Relaxed structures from a DFT study of these cases:
- Ti on Ga's site with added H near the interface of amorphous HfO2 on amorphous InGa3Zn2O8
- Ti on Ga's site near the interface of amorphous HfO2 on amorphous InGa3Zn2O8

They can include metastable forms and reference structures, such as a clean host or a free molecule. Learned potentials proposed many of the starting structures, and made any amorphous part.

A periodic cell (Ga29HHf40In10O160TiZn20, charge +2), relaxed in r2SCAN:
261
Lattice="11 0 0 0 11 0 0 0 25.96" pbc="T T T"
O 6.337 8.39 -0.001
Ga 0.904 4.917 0.149
O 0.669 1.456 0.494
Ga 1.846 9.408 0.563
O 4.397 10.956 0.643
O 4.561 5.753 0.766
O 0.526 8.135 0.846
Zn 4.868 1.859 0.94
O 10.318 5.877 0.937
O 3.466 8.471 0.909
In 9.745 2.433 1.057
O 7.757 9.951 1.33
O 1.876 5.608 1.616
O 7.24 5.851 1.726
Zn 7.34 0.833 1.753
Zn 7.145 7.961 1.78
In 9.835 9.809 1.872
Zn 5.736 4.577 2.045
O 1.072 10.403 1.954
O 3.25 1.986 2.108
O 6.262 2.633 2.118
Ga 4.568 9.784 2.103
Ga 1.467 1.333 2.212
Zn 2.725 3.867 2.305
Ga 0.526 6.821 2.269
O 9.091 7.774 2.372
O 9.389 0.878 2.496
O 8.966 3.702 2.514
Ga 8.971 5.581 2.542
In 3.503 6.815 2.458
O 0.884 3.161 2.63
O 5.313 8.097 2.825
O 5.839 0.068 3.014
O 1.733 7.874 3.191
O 4.141 4.795 3.33
O 3.391 10.188 3.472
Zn 7.596 2.905 3.578
O 10.667 5.803 3.567
Zn 4.127 1.045 3.683
Ga 1.54 9.688 3.728
O 10.337 9.638 4.04
O 1.195 0.742 4.084
Ga 0.38 4.178 4.105
O 8.251 5.995 4.307
In 10.111 0.819 4.542
In 9.11 7.911 4.527
Ga 6.787 10.628 4.511
O 3.654 6.927 4.747
Ga 5.537 7.839 4.686
O 7.158 8.861 4.72
O 8.067 0.924 5.01
O 10.339 2.999 5.094
O 6.644 3.524 5.07
Ga 3.634 5.046 5.134
O 3.665 2.036 5.213
O 1.791 4.757 5.251
Ga 7.293 5.131 5.572
O 1.685 9.354 5.598
O 5.951 6.366 5.693
O 5.867 0.229 5.999
In 1.955 1.167 6.012
Ga 2.848 8.032 5.982
Zn 5.141 2.787 6.149
O 4.643 8.659 6.328
O 9.787 7.801 6.504
O 10.854 0.291 6.593
Zn 0.033 9.265 6.639
Ga 7.481 1.042 6.823
O 4.193 4.457 6.817
Ga 10.47 3.322 6.9
Zn 1.496 5.373 7.135
Ga 4.772 10.323 7.144
O 1.173 2.652 7.287
O 8.019 5.105 7.292
Zn 5.688 7.176 7.388
O 3.063 10.985 7.416
O 10.631 5.062 7.472
O 2.118 7.226 7.464
O 6.359 2.283 7.602
O 9.142 2.24 7.651
Ga 9.235 6.481 7.672
O 8.323 10.668 7.82
Ga 9.947 0.517 8.25
O 7.384 7.562 8.296
In 7.746 3.548 8.726
Ga 4.296 4.526 8.725
O 0.372 9.713 8.653
O 5.785 10.371 8.665
O 4.571 6.549 8.831
Ga 2.197 10.153 8.845
Zn 1.956 2.265 8.924
Ga 7.431 9.338 8.902
Zn 5.499 1.421 9.248
O 3.873 2.713 9.211
O 2.465 5.237 9.247
Ga 2.794 7.208 9.255
H 10.866 6.288 9.369
O 10.068 6.84 9.404
O 3.502 9.001 9.421
O 6.044 4.52 9.62
O 2.089 0.528 10.015
O 9.947 0.893 10.086
O 7.224 1.932 10.08
Ga 10.691 8.632 10.064
In 6.258 6.574 10.16
O 8.893 9.201 10.169
O 1.381 7.745 10.498
O 1.139 2.818 10.608
O 8.844 4.13 10.581
O 6.358 8.766 10.567
Ga 4.755 9.768 10.685
Ga 1.847 4.51 10.84
O 4.914 0.592 10.945
Ga 8.32 0.819 11.033
Zn 0.615 0.306 11.183
In 3.347 1.868 11.319
O 8.034 6.751 11.255
O 0.27 5.189 11.38
Zn 7.154 3.39 11.537
Ti 9.468 5.711 11.607
O 3.364 3.948 11.727
Ga 7.886 8.663 11.75
In 10.3 2.946 11.842
O 5.045 6.561 11.865
O 0.044 9.487 11.856
O 7.903 10.517 12.276
Ga 1.115 7.97 12.43
O 4.256 9.228 12.375
O 8.205 1.999 12.546
Ga 4.568 4.993 12.572
O 10.78 1.095 12.729
O 10.423 7.05 12.805
O 2.537 0.89 12.943
O 6.018 3.897 12.918
O 2.14 6.405 12.953
O 9.429 4.632 13.133
Zn 5.552 7.985 13.154
Zn 9.849 10.416 13.21
O 0.927 3.499 13.301
O 7.485 8.078 13.467
Zn 3.243 10.171 13.618
Hf 0.455 5.386 13.71
Hf 7.176 0.901 14.094
Hf 1.233 1.726 14.243
O 1.83 8.617 14.157
O 4.318 5.231 14.444
Zn 8.398 6.813 14.617
O 5.384 1.939 14.79
Hf 3.112 6.948 14.76
O 8.681 10.729 14.764
Hf 5.78 3.945 15.015
O 4.855 7.951 14.976
O 0.379 0.039 15.231
O 6.003 10.552 15.233
O 10.513 2.445 15.261
O 7.413 5.085 15.304
O 7.977 2.227 15.377
O 1.683 5.578 15.353
O 10.131 5.779 15.368
O 3.069 10.603 15.495
O 2.489 2.472 15.602
Hf 9.178 3.986 15.783
Hf 9.643 0.866 16.103
Hf 1.363 9.528 16.205
Hf 4.585 0.71 16.257
O 7.829 7.633 16.332
Hf 6.134 8.824 16.398
O 2.534 7.688 16.621
O 10.853 8.039 16.683
O 5.535 4.054 17.011
Hf 0.687 6.195 17.023
O 0.062 4.052 17.07
Hf 1.931 3.112 17.36
O 10.136 10.385 17.494
O 6.031 1.245 17.627
O 8.498 4.396 17.586
O 5.396 7.281 17.604
O 4.806 9.872 17.634
Hf 6.854 5.763 17.763
Hf 9.098 8.494 17.789
O 3.57 1.915 17.921
O 9.441 1.883 17.888
O 7.452 9.729 17.859
O 2.134 10.076 17.926
O 2.263 5.002 18.025
Hf 3.597 8.19 18.413
O 1.027 1.72 18.506
Hf 5.373 2.914 18.768
O 8.208 6.887 18.787
Hf 10.069 3.679 18.895
O 10.754 5.803 18.863
O 1.632 7.617 19.046
Hf 10.175 0.474 19.219
Hf 6.529 0.06 19.256
Hf 2.74 0.494 19.349
O 6.085 4.896 19.374
O 10.113 8.472 19.566
O 3.817 6.574 19.705
O 6.996 2.176 19.797
Hf 1.792 5.727 19.936
O 4.716 0.97 19.995
O 3.387 9.515 20.063
O 8.448 10.859 20.108
O 0.795 3.915 20.227
O 8.849 4.552 20.202
O 0.831 10.824 20.22
O 4.269 3.481 20.398
O 9.93 2.13 20.456
Hf 9.468 6.512 20.456
Hf 0.916 8.816 20.57
O 6.21 9.793 20.915
O 2.417 1.658 21.099
Hf 4.769 5.384 21.132
Hf 7.671 3.306 21.328
O 0.411 6.81 21.298
O 8.114 7.717 21.365
Hf 0.616 2.35 21.542
O 2.68 5.605 21.746
Hf 8.141 9.667 21.817
Hf 4.43 9.079 21.854
Hf 4.274 2.048 21.977
O 6.658 4.938 21.959
O 5.338 7.213 22.028
O 10.308 9.493 21.954
O 2.338 8.463 22.101
O 9.14 5.674 22.444
O 6.283 2.17 22.496
O 4.272 10.996 22.514
O 4.279 3.998 22.872
O 8.765 2.824 22.954
Hf 7.261 6.699 22.954
O 0.548 3.515 23.143
Hf 1.696 6.801 23.08
O 0.464 0.981 23.248
O 7.223 8.744 23.489
O 8.701 10.804 23.487
Hf 10.694 10.196 23.757
Hf 9.697 4.409 23.887
O 3.216 1.76 24.02
O 0.416 8.262 23.989
O 4.287 8.946 24.021
Hf 7.162 2.202 24.402
O 3.15 6.364 24.411
O 0.349 5.834 24.486
O 5.833 5.967 24.483
Hf 3.976 10.894 24.55
O 6.115 0.336 24.665
Hf 1.326 2.191 24.704
O 8.532 6.588 24.714
Hf 4.199 4.489 24.755
O 1.945 10.412 24.996
O 8.085 3.935 25.076
Hf 7.532 9.973 25.157
O 5.481 3.017 25.378
Hf 10.235 7.402 25.386
Hf 4.668 7.479 25.368
O 10.727 3.534 25.538
O 2.389 3.844 25.531
O 9.627 9.438 25.484
Zn 7.263 5.502 25.819
O 8.243 1.271 25.898

A periodic cell (Ga29HHf40In10O160TiZn20, charge +2), relaxed in r2SCAN:
261
Lattice="11 0 0 0 11 0 0 0 25.96" pbc="T T T"
O 6.278 8.403 0.009
Ga 0.87 4.854 0.18
O 0.632 1.332 0.374
Ga 1.809 9.365 0.545
O 4.52 5.739 0.735
O 4.266 10.98 0.663
O 0.491 8.099 0.859
O 3.435 8.447 0.911
Zn 4.77 1.877 0.968
O 10.279 5.841 0.953
In 9.755 2.423 1.084
O 7.712 9.954 1.324
Zn 7.293 0.841 1.702
O 1.826 5.504 1.682
O 7.187 5.843 1.699
Zn 7.082 7.957 1.766
In 9.801 9.795 1.817
Zn 5.699 4.562 2.025
O 1.064 10.374 1.954
Ga 1.417 1.28 2.118
O 6.224 2.607 2.128
Ga 4.491 9.75 2.082
O 3.166 2.009 2.179
Ga 0.514 6.778 2.276
O 9.023 7.768 2.341
O 0.608 3.014 2.394
In 3.47 6.74 2.443
O 9.354 0.847 2.472
Ga 8.908 5.612 2.504
O 8.938 3.721 2.557
Zn 2.615 3.823 2.688
O 5.233 8.048 2.845
O 5.776 0.031 2.959
O 1.721 7.843 3.177
O 4.244 4.84 3.363
O 3.363 10.134 3.504
Zn 7.545 2.896 3.57
O 10.598 5.798 3.571
Zn 4.067 0.986 3.681
Ga 1.517 9.652 3.739
Ga 0.15 4.058 3.876
O 10.32 9.619 3.999
O 1.179 0.734 4.094
O 8.186 6.027 4.284
Ga 6.751 10.581 4.423
In 10.09 0.773 4.493
In 9.072 7.926 4.483
O 1.883 4.239 4.595
Ga 5.455 7.808 4.684
O 7.096 8.824 4.711
O 3.49 6.835 4.838
O 8.035 0.87 4.952
O 10.243 2.94 5.037
O 6.674 3.49 5.132
Ga 3.484 4.986 5.139
O 3.699 1.95 5.249
Ga 7.24 5.153 5.531
O 1.619 9.285 5.616
O 5.878 6.354 5.704
O 5.838 0.179 5.925
In 1.913 1.272 6.005
Zn 5.085 2.865 6.122
Ga 2.751 7.963 6.056
O 4.561 8.618 6.33
O 9.721 7.89 6.474
O 10.82 0.317 6.613
Ga 7.398 1.017 6.721
Zn 0.002 9.312 6.675
Ga 10.446 3.364 6.797
O 4.051 4.452 6.856
Ga 4.706 10.32 7.046
O 1.106 2.71 7.312
O 10.545 5.117 7.327
O 7.952 5.173 7.271
O 3.024 -0.001 7.4
Zn 5.678 7.194 7.378
O 6.284 2.244 7.553
O 9.092 2.31 7.578
Ga 9.162 6.572 7.605
O 2.086 7.274 7.643
O 8.26 10.723 7.814
Zn 1.184 5.584 8.007
Ga 9.859 0.638 8.194
O 7.368 7.593 8.299
In 7.651 3.549 8.599
O 5.711 10.316 8.581
O 0.429 9.713 8.697
Ga 4.238 4.559 8.77
O 4.579 6.558 8.848
Ga 7.383 9.38 8.871
Ga 2.201 10.291 8.885
Zn 1.802 2.519 9.031
Zn 5.479 1.369 9.134
O 3.792 2.773 9.215
O 10.075 6.921 9.28
Ga 2.903 7.275 9.353
O 6.03 4.545 9.626
O 2.386 5.359 9.576
O 3.382 9.071 9.626
O 2.033 0.724 10.004
O 9.884 0.9 10.034
O 7.179 1.986 10.025
Ga 10.637 8.744 10.06
In 6.293 6.603 10.187
O 8.864 9.301 10.205
O 8.862 4.185 10.37
O 6.372 8.788 10.53
O 0.838 3.075 10.627
O 1.294 7.682 10.601
Ti 9.519 5.83 10.691
Ga 4.781 9.777 10.742
O 4.951 0.594 10.824
H 0.937 6.781 10.772
Ga 8.284 0.885 11.009
Zn 0.516 0.513 11.114
In 3.461 1.883 11.264
O 8.137 6.775 11.251
Zn 6.997 3.364 11.449
Ga 1.75 4.511 11.359
O 0.111 5.522 11.587
O 3.475 3.945 11.712
O 4.998 6.673 11.812
Ga 7.86 8.839 11.768
O 0.157 9.591 11.84
In 10.15 3.085 12.093
O 7.661 10.678 12.25
O 8.255 2.12 12.449
O 4.367 9.309 12.445
Ga 4.607 5.088 12.546
Ga 1.115 8.144 12.701
O 10.909 1.246 12.78
O 2.748 0.93 12.939
O 6.147 4.147 12.879
O 2.112 6.5 12.972
O 1.199 3.719 13.19
Zn 5.599 8.001 13.21
O 10.514 7.428 13.405
O 7.513 8.16 13.402
Zn 10.354 10.442 13.468
O 9.649 4.352 13.681
Zn 3.457 10.238 13.767
Hf 0.292 5.567 13.875
Hf 7.343 0.811 14.117
Hf 1.467 1.914 14.123
O 2.015 8.735 14.247
O 4.328 5.312 14.398
O 5.653 2.064 14.646
Zn 8.818 7.306 14.576
O 8.919 10.692 14.729
Hf 3.155 6.975 14.811
Hf 5.825 4.072 14.994
O 4.875 8.027 14.999
O 0.596 0.018 15.059
O 8.356 2.158 15.308
O 6.092 10.652 15.271
O 1.676 5.613 15.404
O 2.867 2.448 15.494
O 0.058 2.474 15.531
O 7.42 5.093 15.503
O 10.125 5.922 15.601
O 3.288 10.64 15.629
Hf 9.243 4.039 15.802
Hf 9.894 0.912 16.085
Hf 4.577 1.079 16.122
O 7.913 7.841 16.204
Hf 1.444 9.556 16.263
Hf 6.165 8.898 16.464
O 2.613 7.709 16.661
O 10.956 8.104 16.684
O 5.44 3.95 16.95
O 0.003 4.158 17.139
Hf 0.718 6.246 17.122
Hf 1.828 3.09 17.171
O 10.328 10.407 17.421
O 5.457 7.205 17.52
O 5.939 1.234 17.595
O 8.474 4.311 17.653
Hf 6.888 5.694 17.748
Hf 9.151 8.524 17.743
O 7.581 9.817 17.826
O 9.475 1.838 17.861
O 3.511 1.971 17.89
O 2.235 4.885 18.046
O 5.016 9.709 18.005
O 2.223 10.078 17.957
O 1.04 1.763 18.436
Hf 3.667 8.134 18.468
O 8.251 6.895 18.686
Hf 5.308 2.902 18.776
Hf 10.038 3.667 18.92
O 10.751 5.812 18.922
O 1.639 7.553 19.021
Hf 10.088 0.414 19.22
Hf 6.426 10.983 19.22
Hf 2.699 0.549 19.322
O 6.077 4.838 19.343
O 10.137 8.523 19.535
O 3.833 6.519 19.698
O 6.937 2.139 19.775
O 4.647 0.968 19.979
Hf 1.773 5.66 19.956
O 3.263 9.466 20.128
O 8.38 10.832 20.113
O 0.79 10.848 20.18
O 0.733 3.905 20.289
O 8.839 4.557 20.253
O 9.888 2.084 20.42
O 4.237 3.477 20.424
Hf 9.463 6.53 20.458
Hf 0.972 8.824 20.551
O 6.159 9.79 20.935
O 2.376 1.664 21.103
Hf 4.748 5.362 21.167
Hf 7.609 3.277 21.295
O 0.403 6.823 21.286
O 8.068 7.72 21.323
Hf 0.557 2.296 21.532
O 2.661 5.605 21.759
Hf 8.112 9.664 21.812
Hf 4.388 9.076 21.872
O 10.294 9.497 21.94
Hf 4.225 2.041 21.995
O 6.641 4.931 21.952
O 5.306 7.208 22.023
O 2.289 8.46 22.166
O 6.239 2.157 22.502
O 9.135 5.731 22.473
O 4.236 10.995 22.521
O 8.726 2.814 22.916
O 4.253 3.991 22.893
Hf 7.237 6.704 22.946
O 0.488 3.493 23.118
Hf 1.636 6.785 23.091
O 0.445 0.948 23.22
O 7.187 8.736 23.483
O 8.678 10.782 23.497
Hf 10.676 10.169 23.757
Hf 9.67 4.383 23.856
O 3.175 1.739 24.017
O 0.336 8.219 23.985
O 4.276 8.942 24.019
Hf 7.114 2.206 24.405
O 3.101 6.365 24.417
O 0.309 5.802 24.515
O 5.793 5.972 24.461
Hf 3.925 10.881 24.555
O 6.073 0.326 24.704
Hf 1.276 2.191 24.662
O 8.462 6.63 24.739
Hf 4.145 4.484 24.779
O 1.914 10.309 24.949
O 8.031 3.949 25.026
Hf 7.499 9.961 25.148
Hf 4.633 7.466 25.347
O 5.432 3.011 25.405
Hf 10.187 7.366 25.399
O 10.675 3.502 25.522
O 2.333 3.83 25.478
O 9.602 9.429 25.507
Zn 7.21 5.498 25.792
O 8.218 1.298 25.892

A periodic cell (Ga29HHf40In10O160TiZn20, charge +2), relaxed in r2SCAN:
261
Lattice="11 0 0 0 11 0 0 0 25.96" pbc="T T T"
Ga 0.92 4.904 0.162
O 0.671 1.419 0.464
Ga 1.875 9.369 0.546
O 4.424 10.943 0.641
O 4.583 5.743 0.749
O 0.626 8.038 0.8
Zn 4.877 1.849 0.933
O 10.325 5.843 0.949
O 3.507 8.456 0.911
In 9.752 2.432 1.06
O 7.749 9.947 1.336
O 1.893 5.577 1.642
O 7.267 5.844 1.716
Zn 7.344 0.832 1.762
Zn 7.17 7.946 1.776
In 9.836 9.825 1.856
O 1.065 10.361 1.922
Zn 5.772 4.563 2.03
O 3.253 1.969 2.097
O 6.261 2.609 2.14
Ga 4.599 9.766 2.1
Ga 1.471 1.306 2.179
Zn 2.737 3.846 2.307
Ga 0.531 6.795 2.278
O 9.143 7.784 2.333
In 3.521 6.806 2.441
O 9.398 0.87 2.488
O 8.943 3.666 2.537
Ga 8.981 5.538 2.542
O 0.869 3.13 2.578
O 5.345 8.08 2.832
O 5.854 0.047 3.031
O 1.73 7.851 3.209
O 4.191 4.782 3.294
O 3.394 10.18 3.439
Zn 7.574 2.881 3.628
O 10.664 5.761 3.571
Zn 4.152 1.036 3.658
Ga 1.55 9.674 3.701
O 1.202 0.718 4.048
O 10.343 9.64 4.033
Ga 0.414 4.14 4.079
O 8.225 6.022 4.28
In 10.112 0.805 4.526
In 9.127 7.913 4.486
Ga 6.794 10.62 4.536
O 3.681 6.924 4.724
Ga 5.563 7.816 4.697
O 7.179 8.852 4.739
O 8.059 0.953 5.001
O 10.38 2.952 5.071
O 6.633 3.574 5.104
Ga 3.691 5.043 5.081
O 3.709 1.98 5.219
O 1.864 4.683 5.155
Ga 7.34 5.166 5.607
O 1.726 9.387 5.586
O 5.939 6.341 5.741
O 5.893 0.213 6.035
In 1.998 1.062 5.972
Ga 2.839 8.01 5.964
Zn 5.129 2.803 6.171
O 4.629 8.668 6.315
O 9.919 7.728 6.407
O 10.822 0.267 6.574
Zn 0.055 9.265 6.604
Ga 7.489 1.068 6.832
O 4.054 4.458 6.846
Ga 10.567 3.188 6.877
Zn 1.808 5.138 7.149
Ga 4.771 10.318 7.159
O 1.265 2.54 7.268
O 8.219 5.126 7.258
O 10.904 4.904 7.419
O 2.124 7.161 7.422
Zn 5.6 7.204 7.409
O 3.066 10.97 7.447
Ga 9.692 6.269 7.482
O 6.382 2.329 7.602
O 9.177 2.225 7.659
O 8.288 10.678 7.841
Ga 9.942 0.47 8.261
O 7.173 7.654 8.401
O 0.362 9.729 8.643
In 7.796 3.582 8.717
O 5.724 10.434 8.713
Ga 4.324 4.526 8.775
Zn 2 2.212 8.941
O 4.516 6.522 8.862
Ga 2.196 10.139 8.871
Ga 7.348 9.402 8.955
O 3.908 2.71 9.243
O 2.461 5.191 9.238
Ga 2.731 7.181 9.234
Zn 5.513 1.435 9.283
O 9.85 6.953 9.257
H 8.917 7.215 9.393
O 3.482 8.973 9.449
O 6.091 4.556 9.595
Ga 10.674 8.62 10.034
O 2.123 0.504 10.057
O 9.952 0.88 10.091
O 7.246 1.944 10.071
In 6.227 6.635 10.164
O 8.864 9.236 10.187
O 1.321 7.718 10.472
O 1.117 2.8 10.59
O 8.847 4.135 10.598
O 6.323 8.837 10.665
Ga 4.702 9.794 10.738
Ga 1.797 4.499 10.811
O 4.931 0.611 11.023
Ga 8.328 0.826 11.041
Zn 0.615 0.306 11.191
O 8.055 6.785 11.223
In 3.361 1.888 11.364
O 0.249 5.177 11.426
Zn 7.142 3.397 11.53
Ti 9.458 5.699 11.646
O 3.325 3.972 11.723
Ga 7.878 8.691 11.783
O 0.035 9.484 11.85
In 10.292 2.939 11.86
O 5.051 6.563 11.881
O 7.914 10.543 12.309
Ga 1.093 7.975 12.427
O 4.17 9.204 12.4
O 8.212 2.02 12.546
Ga 4.543 5 12.574
O 10.783 1.09 12.739
O 10.407 7.051 12.825
O 5.981 3.877 12.905
O 2.531 0.908 12.969
O 2.129 6.43 12.954
O 9.399 4.641 13.17
Zn 5.531 8.001 13.156
Zn 9.859 10.419 13.232
O 0.905 3.496 13.316
O 7.469 8.074 13.481
Zn 3.203 10.181 13.649
Hf 0.458 5.391 13.719
Hf 7.173 0.903 14.094
O 1.796 8.625 14.182
Hf 1.223 1.729 14.268
O 4.309 5.243 14.444
Zn 8.4 6.815 14.623
O 5.377 1.937 14.798
Hf 3.102 6.969 14.762
O 8.671 10.727 14.78
Hf 5.765 3.947 15.012
O 4.848 7.961 14.985
O 0.363 0.04 15.239
O 6.003 10.548 15.231
O 10.492 2.44 15.265
O 7.399 5.088 15.302
O 7.966 2.229 15.38
O 1.689 5.586 15.353
O 10.137 5.781 15.38
O 3.046 10.627 15.519
O 2.467 2.507 15.614
Hf 9.17 3.99 15.768
Hf 9.629 0.866 16.117
Hf 1.341 9.532 16.228
Hf 4.595 0.698 16.268
O 7.834 7.629 16.34
Hf 6.139 8.821 16.398
O 2.528 7.695 16.627
O 10.848 8.034 16.696
O 5.534 4.047 17.009
Hf 0.688 6.19 17.024
O 0.07 4.044 17.071
Hf 1.939 3.115 17.384
O 10.153 10.381 17.501
O 6.042 1.237 17.637
O 8.501 4.392 17.576
O 5.4 7.279 17.604
O 4.804 9.866 17.624
Hf 6.858 5.761 17.758
Hf 9.099 8.491 17.8
O 3.577 1.906 17.926
O 9.436 1.873 17.904
O 7.458 9.732 17.866
O 2.135 10.067 17.945
O 2.27 5.011 18.026
Hf 3.601 8.189 18.413
O 1.028 1.711 18.517
Hf 5.384 2.91 18.769
O 8.212 6.882 18.789
Hf 10.07 3.671 18.888
O 10.759 5.8 18.863
O 1.639 7.616 19.056
Hf 10.192 0.47 19.229
Hf 6.548 0.063 19.273
Hf 2.751 0.487 19.358
O 6.086 4.897 19.367
O 10.12 8.47 19.573
O 3.825 6.574 19.71
O 7.008 2.174 19.803
Hf 1.801 5.727 19.939
O 4.731 0.964 20.002
O 3.407 9.511 20.067
O 8.465 10.856 20.122
O 0.806 3.91 20.216
O 8.848 4.545 20.187
O 0.846 10.821 20.235
O 4.279 3.475 20.397
O 9.935 2.129 20.467
Hf 9.479 6.5 20.452
Hf 0.924 8.812 20.58
O 6.231 9.79 20.93
O 2.431 1.659 21.101
Hf 4.781 5.378 21.129
Hf 7.696 3.296 21.336
O 0.42 6.802 21.301
O 8.133 7.71 21.366
Hf 0.628 2.352 21.541
O 2.69 5.595 21.748
Hf 8.166 9.657 21.828
Hf 4.447 9.07 21.853
Hf 4.29 2.042 21.978
O 6.671 4.926 21.953
O 5.359 7.206 22.027
O 10.326 9.494 21.961
O 2.351 8.454 22.108
O 9.152 5.646 22.425
O 6.299 2.161 22.499
O 4.279 10.989 22.512
O 4.294 3.991 22.873
Hf 7.283 6.683 22.946
O 8.774 2.82 22.975
O 0.554 3.514 23.142
Hf 1.706 6.789 23.083
O 0.487 0.972 23.244
O 7.266 8.724 23.503
O 8.729 10.79 23.507
Hf 10.72 10.189 23.768
Hf 9.701 4.416 23.907
O 3.23 1.752 24.028
O 0.406 8.243 23.979
O 4.318 8.938 24.017
Hf 7.179 2.189 24.406
O 3.17 6.358 24.406
O 0.369 5.821 24.498
O 5.856 5.952 24.472
Hf 3.991 10.885 24.547
O 6.132 0.321 24.656
Hf 1.335 2.193 24.694
O 8.572 6.526 24.697
Hf 4.211 4.479 24.756
O 1.968 10.372 24.981
O 8.106 3.906 25.111
Hf 7.549 9.969 25.165
O 5.497 3.009 25.384
Hf 10.252 7.389 25.399
Hf 4.699 7.466 25.355
O 10.745 3.521 25.542
O 2.404 3.837 25.534
O 9.659 9.427 25.518
Zn 7.275 5.488 25.811
O 8.252 1.249 25.902
O 6.372 8.364 25.952
